Relaxed surfaces of KGe2V3O9 (P63/mmc)

Miller indices refer to the conventional cell with roughly a = 6.0 Å, c = 13.8 Å. A slab's termination, or an adsorbate's site, needn't be the most stable one. Unless it was free, the lattice is the bulk crystal's, which may come from another functional.

A (0001) slab with CH3 added as an adsorbate (1 C, 8 Ge, 3 H, 4 K, 36 O and 12 V atoms, net moment 1 μB), relaxed in r2SCAN+U with the first 18 atoms held:
64
Lattice="5.878 0 0 0 10.1991 0 0 0 29.2206" pbc="T T F"
O 2.931 5.169 6.532
K 5.871 5.486 6.472
Ge 0.01 0.021 7.978
Ge 2.926 5.104 8.203
O 1.466 0.856 8.933
O 4.44 0.861 8.929
O 2.95 3.447 8.939
O 1.456 5.914 8.903
O 4.409 5.906 8.901
O 0.001 8.515 8.915
O 0.015 3.531 9.048
O 2.948 8.632 9.059
V 2.96 0.077 9.883
V 1.441 7.686 9.935
V 4.445 7.692 9.943
V 1.493 2.555 9.954
V 4.397 2.576 9.963
V 5.845 5.113 10.021
O 2.954 1.633 10.942
O 0.003 6.714 10.939
O 0.002 1.77 11.123
O 2.938 6.848 11.099
O 1.481 9.392 11.124
O 4.411 9.399 11.132
O 1.455 4.281 11.163
O 4.398 4.294 11.178
Ge 0.01 0.054 11.578
Ge 2.918 5.164 11.634
O 0.025 0.12 13.333
K 2.931 8.565 13.338
K 0.011 3.433 13.391
O 2.902 5.221 13.37
Ge 0.001 0.056 15.07
Ge 2.925 5.178 15.123
O 0.004 1.744 15.612
O 1.456 4.325 15.589
O 4.415 4.346 15.571
O 2.94 6.879 15.584
O 1.46 9.401 15.584
O 4.428 9.389 15.574
O 2.955 1.756 15.772
O 0.009 6.759 15.827
V 2.936 0.042 16.712
V 1.512 2.621 16.729
V 4.375 2.641 16.719
V 5.85 5.186 16.834
V 1.485 7.667 16.793
V 4.398 7.668 16.781
O 0.016 3.525 17.658
O 2.944 8.562 17.692
O 2.952 3.441 17.844
O 4.381 5.948 17.823
O 1.479 5.951 17.828
O 1.462 0.896 17.922
O 4.409 0.9 17.89
O 5.876 8.559 17.879
Ge 5.863 0.04 18.375
Ge 2.923 5.151 18.741
K 3.007 1.752 19.923
O 5.761 0.119 20.162
H 5.872 8.257 20.482
C 0.37 9.196 20.895
H 1.468 9.155 20.89
H 0.03 9.296 21.927

A (0001) slab with CH3 added as an adsorbate (1 C, 8 Ge, 3 H, 4 K, 36 O and 12 V atoms, net moment 1 μB), relaxed in r2SCAN+U with the first 18 atoms held:
64
Lattice="5.878 0 0 0 10.1991 0 0 0 29.2206" pbc="T T F"
O 2.931 5.169 6.532
K 5.871 5.486 6.472
Ge 0.01 0.021 7.978
Ge 2.926 5.104 8.203
O 1.466 0.856 8.933
O 4.44 0.861 8.929
O 2.95 3.447 8.939
O 1.456 5.914 8.903
O 4.409 5.906 8.901
O 0.001 8.515 8.915
O 0.015 3.531 9.048
O 2.948 8.632 9.059
V 2.96 0.077 9.883
V 1.441 7.686 9.935
V 4.445 7.692 9.943
V 1.493 2.555 9.954
V 4.397 2.576 9.963
V 5.845 5.113 10.021
O 2.954 1.634 10.942
O 0.002 6.715 10.938
O 0.001 1.769 11.126
O 2.939 6.849 11.101
O 1.481 9.391 11.122
O 4.412 9.399 11.137
O 1.455 4.28 11.154
O 4.399 4.295 11.177
Ge 0.012 0.053 11.58
Ge 2.917 5.163 11.629
O 0.051 0.112 13.337
K 2.927 8.565 13.35
K 0.019 3.447 13.382
O 2.877 5.193 13.364
Ge 5.876 0.069 15.074
Ge 2.922 5.195 15.116
O 5.873 1.758 15.608
O 1.456 4.327 15.588
O 4.412 4.352 15.559
O 2.934 6.885 15.575
O 1.448 9.406 15.609
O 4.435 9.399 15.586
O 2.943 1.758 15.767
O 0.003 6.759 15.823
V 2.928 0.06 16.729
V 1.504 2.633 16.728
V 4.368 2.653 16.714
V 5.85 5.185 16.809
V 1.47 7.677 16.8
V 4.407 7.689 16.781
O 0.005 3.538 17.659
O 2.945 8.563 17.673
O 2.951 3.455 17.84
O 1.48 5.971 17.804
O 4.386 5.96 17.805
O 1.449 0.926 17.924
O 4.397 0.913 17.899
O 5.872 8.581 17.922
Ge 5.86 0.059 18.39
Ge 2.93 5.163 18.724
K 2.974 1.757 19.94
O 5.798 0.178 20.181
H 5.489 8.356 20.656
H 1.3 8.877 20.698
C 0.269 9.194 20.906
H 0.176 9.422 21.971

A (0001) slab with CH3 added as an adsorbate (1 C, 8 Ge, 3 H, 4 K, 36 O and 12 V atoms, net moment 1 μB), relaxed in r2SCAN+U with the first 18 atoms held:
64
Lattice="5.878 0 0 0 10.1991 0 0 0 29.2206" pbc="T T F"
O 2.931 5.169 6.532
K 5.871 5.486 6.472
Ge 0.01 0.021 7.978
Ge 2.926 5.104 8.203
O 1.466 0.856 8.933
O 4.44 0.861 8.929
O 2.95 3.447 8.939
O 1.456 5.914 8.903
O 4.409 5.906 8.901
O 0.001 8.515 8.915
O 0.015 3.531 9.048
O 2.948 8.632 9.059
V 2.96 0.077 9.883
V 1.441 7.686 9.935
V 4.445 7.692 9.943
V 1.493 2.555 9.954
V 4.397 2.576 9.963
V 5.845 5.113 10.021
O 2.954 1.634 10.943
O 0.002 6.715 10.938
O 0.002 1.769 11.123
O 2.938 6.848 11.093
O 1.482 9.391 11.119
O 4.414 9.399 11.136
O 1.454 4.279 11.163
O 4.396 4.294 11.182
Ge 0.014 0.053 11.58
Ge 2.915 5.165 11.632
O 0.06 0.121 13.334
K 2.924 8.54 13.323
K 5.871 3.422 13.399
O 2.884 5.258 13.368
Ge 0.025 0.074 15.072
Ge 2.902 5.182 15.118
O 4.418 9.412 15.522
O 5.855 1.751 15.602
O 1.433 4.33 15.593
O 4.364 4.316 15.575
O 2.895 6.893 15.605
O 1.478 9.397 15.571
O 2.901 1.696 15.814
O 5.755 6.91 15.807
V 2.974 0.035 16.7
V 4.384 7.778 16.747
V 1.44 2.596 16.798
V 4.37 2.596 16.777
V 5.825 5.177 16.775
V 1.401 7.701 16.777
O 5.831 3.461 17.679
O 2.919 8.564 17.693
O 1.464 0.844 17.85
O 4.382 0.831 17.841
O 4.327 6.038 17.833
O 5.819 8.603 17.81
O 2.911 3.485 17.875
O 1.451 6.011 17.855
Ge 5.873 0.063 18.546
Ge 2.903 5.178 18.471
O 5.851 0.126 20.221
K 2.927 0.445 20.216
C 2.91 5.157 20.391
H 2.014 4.648 20.742
H 3.8 4.634 20.738
H 2.92 6.178 20.766

A (0001) slab with CH3 added as an adsorbate (1 C, 8 Ge, 3 H, 4 K, 36 O and 12 V atoms, net moment 1 μB), relaxed in r2SCAN+U with the first 18 atoms held:
64
Lattice="5.878 0 0 0 10.1991 0 0 0 29.2206" pbc="T T F"
O 2.931 5.169 6.532
K 5.871 5.486 6.472
Ge 0.01 0.021 7.978
Ge 2.926 5.104 8.203
O 1.466 0.856 8.933
O 4.44 0.861 8.929
O 2.95 3.447 8.939
O 1.456 5.914 8.903
O 4.409 5.906 8.901
O 0.001 8.515 8.915
O 0.015 3.531 9.048
O 2.948 8.632 9.059
V 2.96 0.077 9.883
V 1.441 7.686 9.935
V 4.445 7.692 9.943
V 1.493 2.555 9.954
V 4.397 2.576 9.963
V 5.845 5.113 10.021
O 2.955 1.634 10.943
O 0.003 6.714 10.938
O 0.002 1.765 11.119
O 2.939 6.848 11.095
O 1.481 9.389 11.123
O 4.414 9.396 11.132
O 1.453 4.279 11.164
O 4.396 4.293 11.184
Ge 0.012 0.05 11.587
Ge 2.915 5.164 11.627
O 0.027 0.129 13.339
K 2.936 8.561 13.34
K 0.012 3.382 13.382
O 2.884 5.251 13.367
Ge 0.01 0.035 15.084
Ge 2.921 5.184 15.108
O 4.427 9.361 15.545
O 5.877 1.738 15.591
O 1.465 4.318 15.601
O 4.41 4.348 15.571
O 2.953 6.866 15.628
O 1.478 9.374 15.559
O 2.961 1.777 15.737
O 0.028 6.735 15.853
V 2.954 0.054 16.69
V 1.512 2.567 16.74
V 4.392 2.594 16.721
V 5.841 5.148 16.779
V 1.488 7.7 16.82
V 4.422 7.697 16.808
O 0.041 3.524 17.632
O 2.962 8.582 17.715
O 1.471 0.888 17.828
O 4.422 0.875 17.825
O 0.009 8.583 17.832
O 2.975 3.432 17.866
O 1.484 5.932 17.867
O 4.391 5.924 17.868
Ge 0.004 0.065 18.52
Ge 2.929 5.099 18.494
O 0.016 0.135 20.198
K 2.947 0.387 20.167
C 2.935 5.127 20.41
H 2.918 6.168 20.731
H 2.049 4.619 20.788
H 3.837 4.647 20.784

A (0001) slab with CH3 added as an adsorbate (1 C, 8 Ge, 3 H, 4 K, 36 O and 12 V atoms, net moment 1 μB), relaxed in r2SCAN+U with the first 18 atoms held:
64
Lattice="5.878 0 0 0 10.1991 0 0 0 29.2206" pbc="T T F"
O 2.931 5.169 6.532
K 5.871 5.486 6.472
Ge 0.01 0.021 7.978
Ge 2.926 5.104 8.203
O 1.466 0.856 8.933
O 4.44 0.861 8.929
O 2.95 3.447 8.939
O 1.456 5.914 8.903
O 4.409 5.906 8.901
O 0.001 8.515 8.915
O 0.015 3.531 9.048
O 2.948 8.632 9.059
V 2.96 0.077 9.883
V 1.441 7.686 9.935
V 4.445 7.692 9.943
V 1.493 2.555 9.954
V 4.397 2.576 9.963
V 5.845 5.113 10.021
O 2.953 1.634 10.942
O 0.002 6.714 10.939
O 0.001 1.769 11.125
O 2.939 6.849 11.101
O 1.481 9.391 11.119
O 4.411 9.4 11.132
O 1.456 4.281 11.16
O 4.399 4.294 11.179
Ge 0.011 0.053 11.576
Ge 2.918 5.164 11.633
O 0.043 0.103 13.331
K 2.928 8.571 13.339
K 0.015 3.439 13.39
O 2.89 5.212 13.37
Ge 0.006 0.056 15.067
Ge 2.93 5.179 15.123
O 0.004 1.746 15.604
O 1.461 4.324 15.592
O 4.42 4.35 15.57
O 2.938 6.879 15.587
O 1.463 9.403 15.589
O 4.436 9.386 15.574
O 2.957 1.756 15.766
O 0.013 6.761 15.831
V 2.94 0.044 16.708
V 1.514 2.62 16.724
V 4.379 2.642 16.717
V 5.863 5.185 16.838
V 1.488 7.666 16.798
V 4.404 7.667 16.783
O 0.017 3.524 17.658
O 2.952 8.564 17.692
O 2.958 3.437 17.845
O 1.483 5.94 17.834
O 4.387 5.946 17.823
O 1.462 0.902 17.909
O 4.415 0.897 17.893
O 0.009 8.553 17.894
Ge 5.873 0.037 18.372
Ge 2.933 5.14 18.743
K 2.979 1.724 19.932
O 5.825 0.12 20.163
H 5.496 8.306 20.646
H 1.315 8.79 20.615
C 0.303 9.127 20.87
H 0.261 9.354 21.937

A (0001) slab with CH3 added as an adsorbate (1 C, 8 Ge, 3 H, 4 K, 36 O and 12 V atoms, net moment 1 μB), relaxed in r2SCAN+U with the first 18 atoms held:
64
Lattice="5.878 0 0 0 10.1991 0 0 0 29.2206" pbc="T T F"
O 2.931 5.169 6.532
K 5.871 5.486 6.472
Ge 0.01 0.021 7.978
Ge 2.926 5.104 8.203
O 1.466 0.856 8.933
O 4.44 0.861 8.929
O 2.95 3.447 8.939
O 1.456 5.914 8.903
O 4.409 5.906 8.901
O 0.001 8.515 8.915
O 0.015 3.531 9.048
O 2.948 8.632 9.059
V 2.96 0.077 9.883
V 1.441 7.686 9.935
V 4.445 7.692 9.943
V 1.493 2.555 9.954
V 4.397 2.576 9.963
V 5.845 5.113 10.021
O 2.954 1.634 10.943
O 0.003 6.713 10.94
O 0.002 1.765 11.128
O 2.938 6.851 11.088
O 1.484 9.391 11.121
O 4.411 9.398 11.132
O 1.455 4.28 11.166
O 4.397 4.292 11.178
Ge 0.012 0.048 11.58
Ge 2.918 5.168 11.626
O 0.037 0.082 13.337
K 2.938 8.556 13.337
K 0 3.403 13.392
O 2.912 5.284 13.361
Ge 0.003 0.051 15.074
Ge 2.921 5.163 15.108
O 5.874 1.737 15.609
O 4.413 4.35 15.552
O 1.433 4.351 15.557
O 2.948 6.878 15.592
O 1.466 9.407 15.607
O 4.409 9.425 15.588
O 2.934 1.784 15.77
O 5.787 7.017 15.818
V 2.953 0.103 16.7
V 1.474 2.635 16.745
V 4.389 2.646 16.746
V 5.85 5.216 16.788
V 4.353 7.634 16.783
V 1.479 7.69 16.791
O 5.869 3.494 17.666
O 3.031 8.584 17.665
O 2.925 3.487 17.835
O 1.488 6.034 17.791
O 4.326 6.042 17.819
O 1.469 0.882 17.921
O 4.413 0.921 17.925
O 5.858 8.558 17.9
Ge 5.866 0.043 18.388
Ge 2.892 5.177 18.727
K 2.934 1.805 19.932
O 5.844 0.11 20.179
H 5.443 8.303 20.624
H 1.279 8.726 20.591
C 0.282 9.091 20.86
H 0.258 9.294 21.932

A (0001) slab with CH3 added as an adsorbate (1 C, 8 Ge, 3 H, 4 K, 36 O and 12 V atoms, net moment 1 μB), relaxed in r2SCAN+U with the first 18 atoms held:
64
Lattice="5.878 0 0 0 10.1991 0 0 0 29.2206" pbc="T T F"
O 2.931 5.169 6.532
K 5.871 5.486 6.472
Ge 0.01 0.021 7.978
Ge 2.926 5.104 8.203
O 1.466 0.856 8.933
O 4.44 0.861 8.929
O 2.95 3.447 8.939
O 1.456 5.914 8.903
O 4.409 5.906 8.901
O 0.001 8.515 8.915
O 0.015 3.531 9.048
O 2.948 8.632 9.059
V 2.96 0.077 9.883
V 1.441 7.686 9.935
V 4.445 7.692 9.943
V 1.493 2.555 9.954
V 4.397 2.576 9.963
V 5.845 5.113 10.021
O 2.954 1.634 10.942
O 0.003 6.714 10.938
O 0.002 1.769 11.125
O 2.938 6.848 11.096
O 1.482 9.392 11.123
O 4.411 9.399 11.128
O 1.456 4.282 11.166
O 4.398 4.293 11.175
Ge 0.01 0.052 11.576
Ge 2.919 5.165 11.633
O 0.011 0.101 13.331
K 2.944 8.558 13.339
K 5.873 3.439 13.387
O 2.926 5.24 13.369
Ge 0.008 0.053 15.067
Ge 2.931 5.178 15.121
O 0.005 1.743 15.602
O 1.459 4.327 15.579
O 4.417 4.344 15.575
O 2.942 6.877 15.592
O 1.463 9.394 15.58
O 4.434 9.391 15.581
O 2.958 1.755 15.764
O 0.009 6.755 15.827
V 2.947 0.043 16.707
V 1.513 2.621 16.715
V 4.38 2.637 16.722
V 5.86 5.187 16.835
V 1.487 7.663 16.795
V 4.402 7.665 16.789
O 0.019 3.522 17.652
O 2.946 8.565 17.694
O 2.952 3.435 17.843
O 1.483 5.94 17.829
O 4.388 5.943 17.828
O 1.469 0.894 17.895
O 4.422 0.899 17.906
O 0.006 8.55 17.889
Ge 0.001 0.035 18.371
Ge 2.929 5.135 18.742
K 2.958 1.722 19.93
O 5.867 0.109 20.162
H 5.609 8.284 20.637
H 1.411 8.815 20.564
C 0.398 9.121 20.849
H 0.378 9.338 21.918

A (0001) slab with CH3 added as an adsorbate (1 C, 8 Ge, 3 H, 4 K, 36 O and 12 V atoms, net moment 1 μB), relaxed in r2SCAN+U with the first 18 atoms held:
64
Lattice="5.878 0 0 0 10.1991 0 0 0 29.2206" pbc="T T F"
O 2.931 5.169 6.532
K 5.871 5.486 6.472
Ge 0.01 0.021 7.978
Ge 2.926 5.104 8.203
O 1.466 0.856 8.933
O 4.44 0.861 8.929
O 2.95 3.447 8.939
O 1.456 5.914 8.903
O 4.409 5.906 8.901
O 0.001 8.515 8.915
O 0.015 3.531 9.048
O 2.948 8.632 9.059
V 2.96 0.077 9.883
V 1.441 7.686 9.935
V 4.445 7.692 9.943
V 1.493 2.555 9.954
V 4.397 2.576 9.963
V 5.845 5.113 10.021
O 2.954 1.634 10.942
O 0.002 6.713 10.939
O 0.002 1.765 11.131
O 2.938 6.851 11.088
O 1.482 9.391 11.121
O 4.411 9.399 11.13
O 1.456 4.281 11.165
O 4.396 4.294 11.178
Ge 0.011 0.048 11.581
Ge 2.917 5.169 11.629
O 0.031 0.065 13.338
K 2.938 8.567 13.338
K 5.876 3.418 13.389
O 2.908 5.283 13.362
Ge 5.876 0.056 15.077
Ge 2.915 5.171 15.111
O 5.872 1.742 15.601
O 1.428 4.356 15.558
O 4.409 4.356 15.55
O 2.944 6.886 15.59
O 1.459 9.41 15.61
O 4.404 9.427 15.592
O 2.926 1.785 15.766
O 5.783 7.02 15.828
V 2.946 0.105 16.702
V 1.472 2.639 16.744
V 4.384 2.65 16.739
V 5.842 5.215 16.79
V 4.35 7.637 16.785
V 1.476 7.697 16.8
O 5.867 3.494 17.664
O 3.019 8.589 17.671
O 2.92 3.489 17.831
O 1.481 6.036 17.792
O 4.313 6.042 17.814
O 1.463 0.887 17.922
O 4.407 0.926 17.916
O 5.851 8.565 17.906
Ge 5.858 0.05 18.39
Ge 2.883 5.178 18.728
K 2.948 1.808 19.927
O 5.82 0.138 20.181
H 1.231 8.746 20.64
H 5.39 8.349 20.679
C 0.239 9.134 20.894
H 0.212 9.369 21.959

A (0001) slab (8 Ge, 4 K, 36 O and 12 V atoms), relaxed in r2SCAN+U with the first 18 atoms held:
60
Lattice="5.878 0 0 0 10.1991 0 0 0 29.2206" pbc="T T F"
O 2.931 5.169 6.532
K 5.871 5.486 6.472
Ge 0.01 0.021 7.978
Ge 2.926 5.104 8.203
O 1.466 0.856 8.933
O 4.44 0.861 8.929
O 2.95 3.447 8.939
O 1.456 5.914 8.903
O 4.409 5.906 8.901
O 0.001 8.515 8.915
O 0.015 3.531 9.048
O 2.948 8.632 9.059
V 2.96 0.077 9.883
V 1.441 7.686 9.935
V 4.445 7.692 9.943
V 1.493 2.555 9.954
V 4.397 2.576 9.963
V 5.845 5.113 10.021
O 2.953 1.633 10.942
O 0.003 6.714 10.938
O 0.003 1.769 11.124
O 2.938 6.846 11.096
O 1.479 9.393 11.126
O 4.41 9.398 11.126
O 1.457 4.282 11.166
O 4.399 4.292 11.174
Ge 0.007 0.053 11.578
Ge 2.92 5.163 11.637
O 5.871 0.11 13.333
K 2.94 8.538 13.315
K 0.001 3.443 13.391
O 2.931 5.234 13.373
Ge 5.863 0.057 15.071
Ge 2.945 5.155 15.128
O 1.462 9.388 15.538
O 4.397 9.38 15.544
O 5.877 1.742 15.604
O 1.469 4.3 15.578
O 4.415 4.292 15.574
O 2.939 6.87 15.589
O 2.938 1.61 15.765
O 0.012 6.732 15.767
V 2.911 0.013 16.691
V 1.503 2.589 16.762
V 4.377 2.584 16.764
V 0.02 5.176 16.821
V 1.458 7.673 16.751
V 4.431 7.656 16.755
O 0.001 3.527 17.641
O 2.954 8.631 17.665
O 1.472 0.807 17.808
O 4.396 0.816 17.805
O 2.938 3.415 17.785
O 1.496 5.959 17.779
O 4.401 5.954 17.774
O 0.009 8.546 17.773
Ge 5.866 0.005 18.505
Ge 2.952 5.115 18.728
O 5.871 0.073 20.176
K 2.934 0.375 20.236
